Relaxed point defects in Hg2CdTe2S (Cmc21)

Each is one defect in a periodic cell, named by the atoms that it adds and removes. Nearby atoms may have rearranged, and its site needn't be the most stable one. Unless it was free, the lattice is the bulk crystal's, which may come from another functional.

One S vacancy (Cd12Hg24S11Te24), relaxed in r2SCAN+rVV10:
71
Lattice="13.3606 0 0 0 0 14.6133 -20.041 -11.52 -21.9199" pbc="T T T"
Te -17.731 -10.281 -17.505
S -13.365 -10.324 -17.468
Te -8.747 -10.2 -17.501
Cd -13.394 -10.457 -14.929
Hg -4.581 -10.104 -14.722
Hg -8.783 -10.195 -14.629
Te -11.207 -9.005 -13.836
S -6.686 -8.892 -13.835
Te -15.529 -9.018 -13.739
Cd -6.484 -8.809 -11.314
Hg -11.319 -9.134 -11.003
Hg -15.613 -9.075 -10.894
Te -8.81 -10.185 -10.222
S -6.647 -6.52 -10.168
Te 2.189 -6.406 -10.207
S -13.416 -10.312 -10.144
Te -2.111 -6.354 -10.124
Te -4.58 -10.164 -9.793
Cd -13.468 -10.403 -7.592
Cd -6.527 -6.586 -7.642
Hg -9.286 -10.462 -7.506
Hg 2.214 -6.242 -7.408
Hg -1.837 -6.53 -7.277
Hg -5.745 -9.323 -6.758
Te -15.78 -9.127 -6.591
Te -8.714 -5.218 -6.485
Te -4.359 -5.231 -6.499
S 0.091 -5.048 -6.509
Te -11.31 -8.934 -6.448
Cd 0.032 -4.909 -3.966
Hg -15.338 -8.957 -3.862
Cd -6.499 -8.816 -3.926
Hg -4.563 -5.201 -3.68
Hg -11.229 -9.117 -3.589
Hg -8.794 -5.223 -3.63
S -6.658 -6.505 -2.894
S 0.028 -2.623 -2.865
Te 4.467 -2.517 -2.855
Te -2.124 -6.352 -2.822
Te 2.161 -6.397 -2.823
Te 8.815 -2.518 -2.827
Cd -6.68 -6.597 -0.34
Cd 0.131 -2.719 -0.324
Hg -2.022 -6.337 0.016
Hg 2.175 -6.28 0.023
Hg 8.696 -2.531 0.015
Hg 4.406 -2.291 -0.02
Te 2.06 -0.958 0.719
Te -4.496 -5.214 0.827
S 0.053 -5.013 0.786
Te 4.567 -5.047 0.779
Te -2.165 -1.446 0.848
S 6.641 -1.199 0.79
Cd 0.023 -4.923 3.322
Cd 6.624 -1.084 3.321
Hg 2.088 -1.493 3.436
Hg -8.731 -5.249 3.603
Hg -4.54 -5.215 3.672
Hg -2.122 -1.408 3.711
S 0.01 -2.645 4.454
Te 4.491 -2.559 4.469
Te 8.789 -2.517 4.483
Cd 0.015 -2.757 6.99
Hg 4.55 -2.478 7.306
Hg 8.727 -2.543 7.328
Te -2.179 -1.362 8.118
Te 2.151 -1.283 8.139
S 6.668 -1.225 8.117
Cd 6.639 -1.078 10.663
Hg -2.094 -1.404 10.971
Hg 2.067 -1.187 10.969

One interstitial H atom (Cd8HHg16S8Te16, charge +1), loosely relaxed in r2SCAN+rVV10:
49
Lattice="0 -7.68 7.3066 0 -7.68 -7.3066 13.3606 0 0" pbc="T T T"
Cd 6.701 -8.754 -3.983
Cd 0.067 -4.932 -3.873
Hg 2.153 -9.043 -3.604
Hg 11.238 -9.003 -3.57
Hg 8.804 -5.216 -3.63
Hg 4.62 -5.208 -3.534
S 0.017 -10.268 -2.861
Te 4.559 -10.226 -2.859
Te 8.833 -10.212 -2.839
S 6.716 -6.492 -2.845
Te 2.193 -6.366 -2.799
Te 11.226 -6.332 -2.788
Cd 13.336 -2.792 -0.352
Cd 6.674 -14.229 -0.279
Cd 0.071 -10.313 -0.349
Cd 6.71 -6.647 -0.319
Hg 2.645 -14.28 -0.225
Hg 10.948 -14.317 -0.17
Hg 4.621 -10.071 -0.07
Hg 8.827 -10.117 -0.031
Hg 2.1 -6.276 0.045
Hg 11.232 -6.227 0.042
Hg 4.586 -2.485 0.037
Hg 8.714 -2.477 -0.018
Te 8.828 -12.809 0.845
Te 2.211 -8.981 0.829
S 6.719 -8.905 0.82
Te 11.226 -8.933 0.796
Te 4.562 -5.181 0.8
Te 8.793 -5.146 0.835
S 0.01 -5.032 0.84
S 6.662 -1.17 0.797
Te 4.578 -12.734 0.917
S 12.988 -12.58 0.889
Te 11.186 -1.458 0.896
Te 2.119 -1.387 0.86
H 11.841 -11.993 1.206
Cd 6.704 -8.745 3.347
Cd 13.346 -4.858 3.372
Hg 11.249 -9.08 3.604
Hg 4.624 -5.235 3.612
Hg 2.137 -9.121 3.654
Hg 8.755 -5.215 3.651
S 0.003 -10.292 4.446
Te 2.161 -6.375 4.39
Te 11.202 -6.372 4.403
Te 4.562 -10.185 4.509
Te 8.844 -10.2 4.473
S 6.686 -6.48 4.491

One interstitial H atom (Cd8HHg16S8Te16, charge -1), loosely relaxed in r2SCAN+rVV10:
49
Lattice="0 -7.68 7.3066 0 -7.68 -7.3066 13.3606 0 0" pbc="T T T"
Hg 2.03 -9.164 -3.852
Cd 6.581 -8.83 -3.938
Cd 13.295 -4.968 -3.875
Hg 11.134 -9.076 -3.717
Hg 8.746 -5.271 -3.661
Hg 4.481 -5.28 -3.529
S 13.248 -10.292 -2.942
Te 4.427 -10.226 -2.776
Te 8.76 -10.229 -2.779
Te 2.086 -6.461 -2.776
S 6.646 -6.526 -2.832
Te 11.136 -6.417 -2.76
H 1.975 -11.462 -1.101
Hg 2.253 -13.122 -0.422
Cd 0.317 -10.568 -0.421
Cd 6.694 -14.323 -0.316
Cd 6.703 -6.566 -0.299
Cd 0.124 -2.668 -0.213
Hg 2.127 -6.177 0.034
Hg 8.733 -2.483 -0.005
Hg 11.229 -13.969 0.108
Hg 4.638 -10.123 0.094
Hg 8.925 -10.062 0.061
Hg 11.259 -6.372 0.083
Hg 4.385 -2.337 0.074
Te 2.113 -0.921 0.728
Te 8.792 -12.801 0.824
Te 11.418 -9.071 0.809
S 6.762 -8.842 0.82
Te 4.571 -5.063 0.817
S 13.346 -4.993 0.811
Te 11.161 -1.339 0.784
S 6.646 -1.228 0.824
Te 4.654 -12.823 0.934
S 13.268 -12.753 0.938
Te 2.226 -8.886 0.86
Te 8.852 -5.161 0.877
Cd 6.678 -8.759 3.353
Cd 0.031 -4.933 3.359
Hg 2.077 -9.359 3.623
Hg 11.232 -9.034 3.629
Hg 8.792 -5.252 3.723
Hg 4.478 -5.233 3.656
Te 2.118 -6.586 4.333
S 13.295 -10.361 4.543
Te 4.565 -10.245 4.528
Te 8.822 -10.234 4.47
S 6.635 -6.477 4.464
Te 11.223 -6.37 4.539

One interstitial Cu atom (Cd8CuHg16S8Te16, charge +1), relaxed in r2SCAN+rVV10:
49
Lattice="0 -7.68 7.3066 0 -7.68 -7.3066 13.3606 0 0" pbc="T T T"
Cd 6.68 -8.781 -3.9
Cd 13.357 -4.909 -3.945
Hg 4.578 -5.235 -3.608
Hg 8.767 -5.234 -3.622
Hg 2.121 -9.065 -3.533
Hg 11.243 -9.066 -3.514
S 0.002 -10.301 -2.778
Te 4.535 -10.224 -2.77
Te 8.826 -10.228 -2.776
S 6.677 -6.493 -2.823
Te 2.147 -6.349 -2.801
Te 11.202 -6.348 -2.804
Cd 6.679 -14.336 -0.309
Cd 6.688 -6.755 -0.32
Cd 13.358 -2.759 -0.299
Cd 0.004 -10.385 -0.241
Hg 4.348 -2.398 -0.061
Hg 9.038 -2.391 -0.082
Hg 2.093 -13.94 0.013
Hg 11.275 -13.939 0.013
Hg 2.058 -6.298 0.001
Hg 11.337 -6.311 -0.008
Hg 4.577 -10.225 0.061
Hg 8.781 -10.223 0.054
Cu 6.712 -3.528 0.682
S 0.002 -12.686 0.834
Te 4.541 -12.905 0.872
Te 8.821 -12.903 0.861
Te 2.191 -8.967 0.856
S 6.68 -8.973 0.858
Te 11.171 -8.971 0.854
Te 4.613 -5.178 0.872
Te 8.777 -5.187 0.854
S 0.007 -5.01 0.865
Te 2.076 -1.267 0.925
S 6.683 -1.273 0.874
Te 11.292 -1.262 0.939
Cd 6.682 -8.757 3.378
Cd 13.355 -4.887 3.399
Hg 2.078 -9.047 3.67
Hg 11.295 -9.028 3.669
Hg 4.557 -5.233 3.721
Hg 8.779 -5.232 3.702
S 0 -10.317 4.486
Te 4.515 -10.21 4.466
Te 8.856 -10.209 4.451
S 6.674 -6.491 4.487
Te 2.134 -6.368 4.504
Te 11.21 -6.355 4.507

One interstitial Cu atom (Cd8CuHg16S8Te16, charge -1), loosely relaxed in r2SCAN+rVV10:
49
Lattice="0 -7.68 7.3066 0 -7.68 -7.3066 13.3606 0 0" pbc="T T T"
Te 4.352 -6.332 -5.932
Cu 4.081 -8.652 -5.001
Cd 6.678 -8.586 -4.013
Cd 0.033 -4.873 -3.985
Hg 1.711 -8.737 -3.722
Hg 4.734 -4.763 -3.687
Hg 11.105 -8.983 -3.634
Hg 8.785 -5.144 -3.646
S 13.263 -10.246 -2.818
Te 8.727 -10.102 -2.751
Te 4.371 -9.875 -2.812
S 6.694 -6.337 -2.788
Te 11.21 -6.282 -2.821
Te 2.171 -6.166 -2.724
Cd 13.266 -2.994 -0.448
Cd 6.64 -14.198 -0.296
Cd 0.266 -10.365 -0.277
Cd 6.666 -6.517 -0.261
Hg 5.54 -11.315 -0.209
Hg 1.921 -14.107 -0.111
Hg 11.2 -13.914 0.009
Hg 11.16 -6.396 0.031
Hg 4.738 -2.564 0.033
Hg 8.999 -2.442 -0.009
Hg 8.733 -9.952 0.135
Hg 1.883 -6.649 0.053
Te 2.613 -9.231 0.717
Te 2.02 -1.523 0.694
S 6.875 -1.242 0.741
Te 8.815 -12.749 0.826
S 13.353 -12.687 0.788
Te 11.323 -9.066 0.785
Te 4.39 -5.207 0.809
Te 11.369 -1.263 0.835
S 6.681 -8.734 0.88
S 13.3 -5.155 0.851
Te 8.844 -5.097 0.864
Hg 1.927 -8.863 3.379
Cd 6.699 -8.57 3.362
Cd 0.039 -4.854 3.382
Hg 11.188 -8.947 3.6
Hg 4.654 -4.773 3.581
Hg 8.748 -5.112 3.707
S 13.311 -10.233 4.378
Te 2.247 -6.255 4.42
Te 8.809 -10.113 4.472
Te 4.455 -9.921 4.534
S 6.599 -6.299 4.49
Te 11.192 -6.274 4.481

One interstitial Cl atom (Cd8ClHg16S8Te16, charge -1), loosely relaxed in r2SCAN+rVV10:
49
Lattice="0 -7.68 7.3066 0 -7.68 -7.3066 13.3606 0 0" pbc="T T T"
Cl 4.522 -7.696 -5.024
Cd 6.635 -8.723 -4.018
Cd 0.019 -4.965 -3.988
Hg 2.12 -9.107 -3.672
Hg 8.809 -5.257 -3.656
Hg 11.213 -9.107 -3.633
Hg 4.622 -5.153 -3.572
Te 4.518 -10.311 -2.796
S 13.326 -10.328 -2.835
Te 8.764 -10.185 -2.831
Te 2.142 -6.363 -2.797
S 6.744 -6.434 -2.758
Te 11.228 -6.396 -2.837
Cd 13.285 -2.797 -0.401
Cd 0.035 -10.472 -0.307
Cd 6.582 -14.321 -0.23
Cd 6.702 -6.516 -0.247
Hg 8.913 -2.501 -0.128
Hg 11.252 -13.963 0.031
Hg 8.725 -10.154 0.002
Hg 4.557 -10.004 -0.025
Hg 11.255 -6.361 -0.007
Hg 2.055 -6.22 -0.004
Hg 2.222 -14.014 0.057
Hg 4.595 -2.428 0.07
Te 2.029 -1.404 0.744
S 6.861 -1.321 0.68
Te 8.801 -12.852 0.812
S 0.035 -12.755 0.79
Te 4.544 -12.598 0.819
Te 11.197 -9.048 0.774
Te 2.107 -8.919 0.811
S 6.691 -8.814 0.825
S 13.292 -5.029 0.824
Te 11.237 -1.3 0.838
Te 4.502 -5.145 0.879
Te 8.892 -5.146 0.863
Cd 6.671 -8.757 3.358
Cd 13.343 -4.917 3.354
Hg 2.071 -9.065 3.627
Hg 11.266 -9.022 3.59
Hg 4.558 -5.301 3.729
Hg 8.765 -5.203 3.69
S 13.32 -10.346 4.386
Te 8.867 -10.221 4.38
Te 4.503 -10.14 4.519
S 6.693 -6.501 4.512
Te 2.099 -6.396 4.506
Te 11.193 -6.363 4.494

One interstitial Cl atom (Cd8ClHg16S8Te16, charge +1), loosely relaxed in r2SCAN+rVV10:
49
Lattice="0 -7.68 7.3066 0 -7.68 -7.3066 13.3606 0 0" pbc="T T T"
Cd 6.845 -8.729 -3.997
Hg 4.868 -5.326 -4.036
Cd 0.132 -4.868 -3.9
Hg 11.301 -8.986 -3.633
Hg 8.996 -5.143 -3.632
Hg 2.232 -9.123 -3.48
S 6.861 -6.431 -2.935
Te 2.406 -6.326 -2.908
S 0.059 -10.258 -2.794
Te 8.925 -10.189 -2.8
Te 11.362 -6.33 -2.763
Te 4.694 -10.095 -2.728
Te 3.67 -5.391 -0.498
Cd 6.345 -6.547 -0.436
Cd 6.864 -14.184 -0.287
Cd 13.269 -10.57 -0.299
Cd 0.126 -2.828 -0.245
Hg 4.706 -1.911 -0.082
Hg 11.238 -14.058 0.048
Hg 2.103 -14.012 0.033
Hg 8.829 -10.026 0.018
Hg 11.006 -6.295 0.039
Hg 8.928 -2.533 -0.042
Hg 4.667 -9.885 0.062
Te 4.573 -12.736 0.578
S 6.752 -8.714 0.843
Hg 1.606 -6.742 0.75
Te 8.605 -5.18 0.769
S 6.904 -1.104 0.796
S 0.002 -12.81 0.877
Te 8.928 -12.709 0.863
Te 11.273 -8.964 0.865
S 13.148 -5.054 0.929
Te 11.307 -1.367 0.862
Te 2.226 -1.335 0.941
Te 2.119 -9.361 1.028
Cl 5.196 -4.342 1.581
Cd 6.748 -8.663 3.375
Cd 13.296 -4.859 3.457
Hg 8.833 -5.152 3.566
Hg 11.368 -9.027 3.688
Hg 2.308 -9.204 3.906
Hg 4.576 -5.185 4.179
Te 2.14 -6.409 4.45
S 0.08 -10.297 4.549
Te 4.769 -10.279 4.498
Te 8.92 -10.139 4.462
S 6.769 -6.408 4.491
Te 11.191 -6.353 4.529

One interstitial Cl atom (Cd8ClHg16S8Te16, atomic moments summing to 0.7 μB), loosely relaxed in r2SCAN+rVV10:
49
Lattice="0 -7.68 7.3066 0 -7.68 -7.3066 13.3606 0 0" pbc="T T T"
Cl 4.55 -7.505 -5.024
Cd 6.688 -8.684 -4.03
Cd 0.004 -4.937 -3.99
Hg 2.043 -9.055 -3.668
Hg 11.209 -9.099 -3.656
Hg 8.838 -5.244 -3.651
Hg 4.64 -5.116 -3.306
Te 4.509 -10.259 -2.833
S 13.32 -10.332 -2.841
Te 8.771 -10.181 -2.827
Te 11.242 -6.4 -2.841
Te 2.123 -6.344 -2.78
S 6.777 -6.433 -2.73
Cd 13.3 -2.82 -0.373
Cd 6.615 -14.326 -0.303
Cd 0.005 -10.494 -0.316
Cd 6.732 -6.565 -0.218
Hg 4.553 -9.962 -0.058
Hg 8.905 -2.518 -0.127
Hg 2.116 -14.068 -0.016
Hg 11.239 -13.987 0.027
Hg 8.758 -10.198 0.006
Hg 11.246 -6.38 -0.023
Hg 2.065 -6.259 0.019
Hg 4.623 -2.436 0.087
S 6.852 -1.307 0.692
Te 8.791 -12.881 0.82
S 0.013 -12.768 0.793
Te 4.485 -12.697 0.782
Te 11.202 -9.054 0.789
Te 2.105 -8.982 0.832
S 6.694 -8.88 0.824
Te 4.516 -5.163 0.845
S 13.304 -5.068 0.811
Te 2.064 -1.423 0.767
Te 11.233 -1.322 0.828
Te 8.894 -5.155 0.856
Cd 13.317 -4.914 3.332
Cd 6.699 -8.757 3.355
Hg 11.269 -9.005 3.603
Hg 2.04 -9.051 3.651
Hg 4.566 -5.281 3.673
Hg 8.782 -5.186 3.675
S 13.32 -10.334 4.412
Te 8.871 -10.217 4.387
Te 4.501 -10.093 4.523
S 6.69 -6.478 4.463
Te 2.109 -6.364 4.459
Te 11.192 -6.356 4.5

One interstitial Zn atom (Cd8Hg16S8Te16Zn, charge +2), relaxed in r2SCAN+rVV10:
49
Lattice="0 -7.68 7.3066 0 -7.68 -7.3066 13.3606 0 0" pbc="T T T"
Cd 0.001 -4.901 -3.953
Cd 6.68 -8.767 -3.906
Hg 8.755 -5.262 -3.615
Hg 4.632 -5.247 -3.598
Hg 11.262 -9.061 -3.462
Hg 2.108 -9.049 -3.47
S 0.007 -10.308 -2.755
Te 4.536 -10.218 -2.788
Te 8.828 -10.221 -2.797
S 6.689 -6.506 -2.79
Te 2.17 -6.323 -2.818
Te 11.208 -6.334 -2.806
Cd 6.681 -14.293 -0.319
Cd 6.682 -6.744 -0.276
Cd 13.356 -2.731 -0.305
Cd 0.001 -10.378 -0.22
Hg 4.212 -2.291 -0.178
Hg 9.151 -2.283 -0.193
Hg 1.827 -6.466 -0.072
Hg 11.528 -6.455 -0.052
Hg 2.081 -13.932 0.018
Hg 11.285 -13.933 0.013
Hg 4.625 -10.259 0.023
Hg 8.733 -10.248 0.016
S 0 -12.678 0.836
Te 4.533 -5.131 0.825
Te 8.843 -5.139 0.811
Zn 6.689 -3.641 0.839
Te 4.539 -12.922 0.886
Te 8.825 -12.915 0.871
Te 2.227 -9.015 0.879
S 6.677 -8.962 0.868
Te 11.134 -9.016 0.88
S 0.007 -4.975 0.891
S 6.679 -1.341 0.851
Te 2.023 -1.232 0.981
Te 11.331 -1.23 0.985
Cd 6.683 -8.732 3.382
Cd 0.002 -4.902 3.438
Hg 2.056 -9.017 3.701
Hg 11.309 -9.009 3.703
Hg 4.564 -5.224 3.697
Hg 8.788 -5.224 3.681
Te 4.514 -10.213 4.421
Te 8.852 -10.22 4.41
S 0 -10.317 4.491
S 6.681 -6.471 4.477
Te 2.157 -6.357 4.519
Te 11.198 -6.349 4.517

One interstitial O atom (Cd8Hg16OS8Te16, charge -2), loosely relaxed in r2SCAN+rVV10:
49
Lattice="0 -7.68 7.3066 0 -7.68 -7.3066 13.3606 0 0" pbc="T T T"
O 4.41 -7.824 -5.112
Cd 6.196 -8.604 -4.097
Cd 0.001 -4.905 -4.03
Hg 2.461 -8.876 -3.816
Hg 8.765 -5.269 -3.698
Hg 11.218 -9.197 -3.559
Hg 4.616 -4.94 -3.309
S 0.083 -10.193 -2.896
Te 8.641 -10.001 -2.928
Te 11.209 -6.379 -2.895
S 6.685 -6.41 -2.754
Te 2.123 -6.254 -2.765
Te 4.494 -10.227 -2.5
Cd 6.71 -14.372 -0.352
Cd 0.143 -10.398 -0.373
Cd 13.245 -2.838 -0.435
Cd 6.674 -6.53 -0.226
Hg 8.736 -10.028 -0.102
Hg 11.222 -6.365 -0.06
Hg 8.963 -2.514 -0.096
Hg 2.061 -14.094 -0.038
Hg 11.208 -13.943 0.016
Hg 1.924 -6.45 0.074
Hg 4.624 -2.363 0.12
Hg 4.968 -10.976 0.501
S 0.004 -12.704 0.745
Te 2.388 -9.093 0.707
Te 11.252 -9.054 0.738
Te 2.015 -1.481 0.718
S 6.883 -1.322 0.717
Te 8.777 -12.765 0.767
S 6.721 -8.794 0.825
Te 4.427 -5.134 0.785
S 13.265 -5.047 0.83
Te 8.883 -5.143 0.864
Te 11.262 -1.277 0.852
Te 4.501 -13.71 1.327
Cd 6.732 -8.669 3.321
Hg 1.977 -8.964 3.447
Cd 0.001 -4.804 3.374
Hg 11.211 -8.952 3.559
Hg 4.581 -5.016 3.587
Hg 8.763 -5.03 3.727
S 13.291 -10.284 4.358
Te 8.858 -10.214 4.397
S 6.676 -6.39 4.448
Te 2.15 -6.317 4.446
Te 4.481 -9.944 4.527
Te 11.181 -6.285 4.467

One interstitial O atom (Cd8Hg16OS8Te16, charge -1, atomic moments summing to 0.6 μB), relaxed in r2SCAN+rVV10:
49
Lattice="0 -7.68 7.3066 0 -7.68 -7.3066 13.3606 0 0" pbc="T T T"
O 4.42 -7.567 -5.126
Cd 6.203 -8.477 -4.165
Cd 13.347 -4.913 -4.011
Hg 2.424 -8.881 -3.735
Hg 8.82 -5.248 -3.687
Hg 11.223 -9.213 -3.564
Hg 4.637 -4.937 -3.297
S 0.094 -10.215 -2.895
Te 8.635 -9.991 -2.945
Te 11.23 -6.41 -2.882
S 6.701 -6.375 -2.758
Te 2.158 -6.252 -2.779
Te 4.577 -10.258 -2.613
Cd 6.693 -14.354 -0.378
Cd 0.044 -10.485 -0.39
Cd 13.294 -2.856 -0.375
Cd 6.668 -6.635 -0.237
Hg 8.807 -10.123 -0.14
Hg 11.244 -6.367 -0.056
Hg 8.948 -2.566 -0.061
Hg 2.021 -14.122 -0.026
Hg 11.194 -14.006 0
Hg 2.072 -6.37 0.05
Hg 4.641 -2.355 0.089
Hg 4.678 -10.578 0.351
S 6.867 -1.296 0.703
Te 8.782 -12.813 0.779
S 13.335 -12.752 0.766
Te 2.212 -9.088 0.779
Te 11.242 -9.055 0.77
S 6.725 -8.921 0.822
Te 4.501 -5.132 0.803
S 13.318 -5.099 0.82
Te 2.078 -1.478 0.788
Te 8.862 -5.211 0.855
Te 11.262 -1.323 0.858
Te 4.478 -13.52 1.22
Cd 6.751 -8.695 3.325
Cd 13.35 -4.818 3.351
Hg 1.965 -8.981 3.568
Hg 11.22 -8.966 3.595
Hg 4.577 -5.152 3.619
Hg 8.785 -5.01 3.707
S 13.292 -10.307 4.411
Te 8.857 -10.217 4.426
S 6.712 -6.409 4.422
Te 4.485 -9.936 4.518
Te 2.128 -6.315 4.462
Te 11.184 -6.291 4.465

One interstitial Na atom (Cd16Hg32NaS16Te32, charge +1), relaxed in r2SCAN+rVV10:
97
Lattice="0 -15.36 0 -13.3606 -7.68 0 0 -7.68 -14.6133" pbc="T T T"
Hg -11.26 -29.3 -14.581
Hg -4.576 -25.455 -14.594
Hg -11.257 -21.637 -14.61
Hg -2.101 -21.619 -14.579
Hg -8.78 -17.777 -14.594
Hg -2.103 -13.958 -14.612
Hg -8.798 -25.449 -14.478
Hg -4.557 -17.767 -14.483
Te -11.247 -24.332 -13.78
S -6.67 -24.206 -13.772
Te -8.837 -20.487 -13.8
Te -4.536 -20.491 -13.767
S 0.001 -20.336 -13.822
Te -2.107 -16.653 -13.782
S -6.685 -16.527 -13.773
Te -8.819 -12.816 -13.771
Te -4.518 -12.805 -13.8
S 0.001 -12.699 -13.808
Te -11.194 -16.628 -13.747
Te -2.16 -8.948 -13.745
Cd -13.359 -27.947 -11.289
Cd -13.357 -20.301 -11.268
Cd -6.676 -24.129 -11.235
Cd -6.678 -16.452 -11.237
Hg -8.769 -20.629 -10.981
Hg -4.576 -12.954 -10.982
Hg -8.773 -12.944 -10.953
Hg -11.264 -24.467 -10.943
Hg -4.576 -20.624 -10.946
Hg -11.28 -16.763 -10.922
Hg -2.088 -16.788 -10.947
Hg -2.072 -9.084 -10.921
Te -8.836 -17.924 -10.155
Te -4.518 -10.245 -10.161
S -13.357 -25.71 -10.095
Te -8.83 -25.598 -10.132
S -6.677 -21.851 -10.117
Te -11.202 -21.756 -10.148
Te -2.133 -21.74 -10.134
S -13.356 -18.03 -10.108
Te -4.522 -17.916 -10.132
S -6.674 -14.172 -10.12
Te -11.22 -14.057 -10.138
Te -2.148 -14.079 -10.144
Cd -13.354 -25.881 -7.559
Cd -6.673 -21.934 -7.586
Cd -13.359 -18.07 -7.564
Cd -6.68 -14.255 -7.588
Hg -8.595 -17.953 -7.368
Hg -4.764 -10.276 -7.378
Hg -11.307 -21.65 -7.341
Hg -4.538 -17.745 -7.319
Hg -11.169 -13.952 -7.337
Hg -2.054 -13.968 -7.335
Hg -8.815 -10.057 -7.318
Hg -2.188 -6.273 -7.332
Te -11.241 -24.338 -6.464
S -13.358 -20.367 -6.48
Te -4.55 -20.446 -6.462
Te -11.085 -16.701 -6.532
Te -2.111 -16.66 -6.469
S -6.664 -16.544 -6.476
Te -8.805 -12.765 -6.467
Te -2.273 -9.023 -6.539
S -6.686 -8.862 -6.478
Te -8.864 -20.561 -6.44
Te -4.494 -12.878 -6.435
S 0.001 -5.123 -6.393
Na -13.357 -15.293 -5.006
Cd -13.355 -20.216 -3.95
Cd -6.64 -16.454 -3.947
Cd -6.708 -8.769 -3.95
Cd -13.359 -12.42 -3.832
Hg -11.016 -16.864 -3.674
Hg -2.128 -16.681 -3.654
Hg -2.337 -9.191 -3.687
Hg -8.761 -20.631 -3.617
Hg -4.583 -12.95 -3.608
Hg -8.81 -12.911 -3.65
Hg -11.216 -8.998 -3.646
Hg -4.532 -5.23 -3.645
S -13.357 -17.878 -2.95
Te -11.218 -21.68 -2.798
Te -4.495 -17.896 -2.802
S -6.707 -14.171 -2.837
Te -11.226 -14.086 -2.839
Te -2.129 -14.003 -2.797
S -13.354 -10.184 -2.772
Te -8.85 -10.217 -2.803
S -6.64 -6.489 -2.839
Te -2.124 -6.415 -2.84
Te -8.705 -17.952 -2.723
Te -4.647 -10.27 -2.724
Cd -13.357 -18.088 -0.421
Cd -6.683 -14.257 -0.305
Cd -6.669 -6.578 -0.308
Cd -13.359 -10.386 -0.242

One interstitial F atom (Cd8FHg16S8Te16, charge +1), loosely relaxed in r2SCAN+rVV10:
49
Lattice="0 -7.68 7.3066 0 -7.68 -7.3066 13.3606 0 0" pbc="T T T"
Hg 11.776 -9.253 -4.016
Cd 6.678 -8.567 -3.988
Cd 13.131 -5.114 -3.927
Hg 8.604 -5.092 -3.79
Hg 4.328 -5.199 -3.684
Hg 2.37 -9.098 -3.622
Te 10.849 -6.626 -2.859
S 6.517 -6.319 -2.872
F 8.121 -11.271 -2.835
S 0.224 -10.421 -2.819
Te 4.742 -10.27 -2.827
Te 9.135 -9.487 -2.768
Te 1.989 -6.439 -2.805
Cd 6.614 -6.561 -0.354
Cd 0.029 -2.773 -0.355
Cd 6.635 -14.249 -0.328
Cd 0.023 -10.475 -0.28
Hg 11.258 -6.313 -0.065
Hg 2.034 -14.006 0
Hg 11.143 -13.83 0.039
Hg 4.591 -10.171 -0.003
Hg 2.096 -6.309 0.023
Hg 4.535 -2.425 0.015
Hg 8.874 -9.861 0.121
Hg 8.703 -2.447 0.058
Te 11.189 -1.252 0.641
Te 8.731 -12.647 0.695
Te 4.45 -12.852 0.806
S 13.302 -12.751 0.847
Te 2.174 -9.008 0.809
S 6.644 -8.831 0.804
Te 8.818 -5.154 0.774
Te 4.488 -5.122 0.822
S 13.323 -5.045 0.757
S 6.645 -1.159 0.811
Te 11.346 -8.947 0.937
Te 2.115 -1.321 0.859
Cd 6.574 -8.851 3.339
Cd 0.016 -4.984 3.278
Hg 8.693 -5.793 3.455
Hg 2 -9.174 3.622
Hg 4.454 -5.266 3.627
Hg 11.246 -9.019 3.777
S 13.264 -10.463 4.43
Te 4.435 -10.231 4.507
Te 8.799 -10.172 4.518
S 6.544 -6.569 4.455
Te 2.079 -6.467 4.48
Te 11.175 -6.291 4.506
